Relaxed surfaces of NiMnGe (F-43m)

Miller indices refer to the conventional cell with roughly a = 5.5 Å. A slab's termination, or an adsorbate's site, needn't be the most stable one. Unless it was free, the lattice is the bulk crystal's, which may come from another functional.

A (111) slab (4 Ge, 4 Mn and 4 Ni atoms, net moment 14.7 μB), relaxed in r2SCAN with the first 6 atoms held:
12
Lattice="3.9455 0 0 -1.9727 3.4169 0 0 0 25.5551" pbc="T T F"
Mn 0 2.278 10.361
Ni 1.973 1.139 11.167
Ge 0 0 11.972
Mn 1.973 1.139 13.583
Ni 0 0 14.388
Ge 0 2.278 15.194
Mn 0 0 7.251
Ni 0 2.278 7.996
Ge 1.973 1.139 8.691
Mn 0 0 16.808
Ni 0 2.278 17.613
Ge 1.973 1.139 18.106

A (110) slab (6 Ge, 6 Mn and 6 Ni atoms, net moment 22.7 μB), relaxed in r2SCAN:
18
Lattice="3.9455 0 0 0 5.5797 0 0 0 24.1437" pbc="T T F"
Mn 0 5.573 7.141
Ge 0 2.886 7.239
Ni 1.973 4.082 7.18
Ni 0 1.387 9.083
Ge 1.973 5.563 9.11
Mn 1.973 2.773 9.169
Mn 0 0.021 11.083
Ge 0 2.803 11.093
Ni 1.973 4.206 11.096
Ni 0 1.416 13.048
Ge 1.973 0.013 13.051
Mn 1.973 2.811 13.061
Ge 0 2.773 15.034
Mn 0 5.563 14.975
Ni 1.973 4.177 15.06
Ge 1.973 0.096 16.905
Ni 0 1.292 16.964
Mn 1.973 2.783 17.002

A (331) slab (8 Ge, 8 Mn and 8 Ni atoms, net moment 30.7 μB), relaxed in r2SCAN with the first 10 atoms held:
24
Lattice="3.9455 0 0 1.9727 8.5989 0 0 0 23.8806" pbc="T T F"
Ni 1.973 4.978 10.02
Ge 3.945 3.621 10.34
Mn 3.945 0.905 10.98
Ni 3.945 8.146 11.3
Ge 1.973 6.789 11.62
Mn 1.973 4.073 12.26
Ni 3.945 2.715 12.58
Ge 1.973 1.358 12.9
Mn 3.945 7.241 13.54
Ni 1.973 5.883 13.86
Mn 1.973 8.453 7.251
Ni 3.945 7.05 7.502
Ge 1.973 5.88 7.834
Mn 1.973 3.145 8.468
Ni 3.945 1.75 8.782
Ge 1.973 0.427 8.982
Mn 3.945 6.327 9.749
Ge 3.945 4.529 14.167
Mn 3.945 1.797 14.815
Ni 1.973 0.442 15.188
Ge 1.973 7.772 15.29
Mn 1.973 5.061 16.095
Ni 3.945 3.593 16.376
Ge 1.973 2.416 16.528

A (210) slab (18 Ge, 18 Mn and 18 Ni atoms, net moment 68.1 μB), relaxed in r2SCAN:
54
Lattice="5.5797 0 0 0 12.4767 0 0 0 25.509" pbc="T T F"
Ge 4.745 6.775 7.693
Ni 4.272 4.587 7.834
Ni 1.588 10.729 7.902
Ge 5.467 2.603 8.282
Mn 2.833 2.744 8.308
Ge 2.8 8.737 8.418
Mn 0.062 8.958 8.398
Mn 1.324 0.625 8.733
Ni 4.117 0.686 8.933
Ni 1.292 6.909 8.902
Ge 2.729 5.078 9.636
Ge 5.502 11.247 9.624
Mn 0.021 4.999 9.719
Mn 2.874 11.186 9.767
Ni 1.359 3.081 10.192
Ni 4.212 9.331 10.289
Mn 2.742 7.483 10.839
Ge 2.744 1.262 10.879
Mn 5.441 1.288 10.918
Ge 5.555 7.482 10.912
Ni 4.15 5.615 11.508
Ni 1.342 11.898 11.47
Ge 5.532 3.725 12.138
Mn 2.706 3.778 12.102
Ge 2.763 9.963 12.152
Mn 5.578 10.009 12.15
Ni 4.067 1.871 12.754
Ni 1.365 8.11 12.754
Ge 5.532 0.018 13.371
Mn 5.578 6.21 13.359
Ge 2.763 6.257 13.357
Mn 2.706 12.441 13.407
Ni 1.342 4.322 14.039
Ni 4.15 10.605 14.001
Ge 2.744 2.481 14.63
Mn 5.441 2.455 14.591
Ge 5.555 8.737 14.597
Mn 2.742 8.737 14.67
Ni 4.212 6.888 15.22
Ni 1.359 0.662 15.317
Mn 2.874 5.033 15.742
Mn 0.021 11.221 15.79
Ge 5.502 4.973 15.885
Ge 2.729 11.142 15.873
Ni 4.117 3.057 16.576
Ni 1.292 9.31 16.607
Mn 1.324 3.118 16.776
Mn 0.062 7.262 17.111
Ge 2.8 7.482 17.091
Mn 2.833 0.999 17.201
Ge 5.467 1.14 17.227
Ni 1.588 5.491 17.607
Ni 4.272 11.632 17.675
Ge 4.745 9.444 17.816

A (311) slab (28 Ge, 28 Mn and 28 Ni atoms, net moment 107.6 μB), relaxed in r2SCAN with the first 36 atoms held:
84
Lattice="8.8223 0 0 -1.7645 11.7041 0 0 0 26.4771" pbc="T T F"
Ni 2.647 2.394 10.925
Ni 0 5.32 10.925
Ni 6.176 8.246 10.925
Ni 3.529 11.172 10.925
Mn 0.882 0.798 11.346
Mn 7.058 3.724 11.346
Mn 4.411 6.65 11.346
Mn 1.764 9.576 11.346
Ge 3.529 0.532 12.187
Ge 0.882 3.458 12.187
Ge 7.058 6.384 12.187
Ge 4.411 9.31 12.187
Ni 7.94 1.862 12.608
Ni 5.293 4.788 12.608
Ni 2.647 7.714 12.608
Ni 0 10.64 12.608
Mn 6.176 0.266 13.028
Mn 3.529 3.192 13.028
Mn 0.882 6.118 13.028
Mn 7.058 9.044 13.028
Ge 0 0 13.869
Ge 6.176 2.926 13.869
Ge 3.529 5.852 13.869
Ge 0.882 8.778 13.869
Ni 4.411 1.33 14.29
Ni 1.764 4.256 14.29
Ni -0.882 7.182 14.29
Ni 5.293 10.108 14.29
Mn 0 2.66 14.711
Mn 6.176 5.586 14.711
Mn 3.529 8.512 14.711
Mn 0.882 11.438 14.711
Ge 2.647 2.394 15.552
Ge 0 5.32 15.552
Ge 6.176 8.246 15.552
Ge 3.529 11.172 15.552
Ni 1.034 3.956 7.703
Ni 7.572 6.442 7.682
Ge 1.277 6.457 7.921
Mn 8.152 2.042 8.085
Mn 5.475 4.979 8.084
Mn 3.262 8.173 8.108
Ge 1.829 1.854 8.693
Ge 5.572 7.463 8.743
Ge 2.812 10.485 8.737
Ge 7.968 4.54 8.888
Ni 3.505 5.983 9.108
Ni 1.018 8.807 9.118
Ni 0.134 0.081 9.25
Ni 6.267 3.003 9.257
Mn 5.291 10.077 9.531
Mn 4.511 1.434 9.553
Mn 0.821 11.415 9.698
Mn 1.871 4.346 9.833
Mn -0.786 7.263 9.802
Ge 7.075 1.018 10.42
Ge 4.417 4.026 10.446
Ge -0.924 9.801 10.451
Ge 1.785 6.965 10.568
Ni 0.901 0.807 15.987
Ni 1.835 9.603 16.037
Ni 7.044 3.758 16.053
Ni 4.483 6.705 16.171
Mn 0.067 8.073 16.342
Mn 5.302 2.092 16.408
Mn 2.624 5.101 16.418
Mn 6.221 10.95 16.37
Ni 4.383 9.242 16.926
Ge 7.835 1.726 17.206
Ge 5.154 4.653 17.153
Mn 6.999 6.405 17.223
Ge 2.553 7.635 17.201
Ge -0.054 10.601 17.194
Ni 6.063 0.128 17.738
Ni 3.485 3.147 17.719
Ni 0.73 6.129 17.699
Ni 6.998 8.995 17.654
Mn 1.457 1.798 18.144
Mn 8.201 4.034 18.169
Mn 2.519 10.191 18.32
Ge 4.114 1.117 18.609
Ge 1.765 4.297 18.742
Ge 5.456 10.194 18.86
Ni 0.616 11.446 19.211
